Relaxed crystal structures

Bi4GeS7 (P-3m1), relaxed in r2SCAN+rVV10:
{"group": "P-3m1", "cell": {"a": 3.984, "c": 21.875}, "sites": [["Bi", "2d", "1/3", "2/3", 0.1546], ["Bi", "2d", "1/3", "2/3", 0.4142], ["Ge", "1a", 0, 0, 0], ["S", "1b", 0, 0, 0.5], ["S", "2c", 0, 0, 0.2208], ["S", "2d", "1/3", "2/3", 0.652], ["S", "2d", "1/3", "2/3", 0.9321]]}
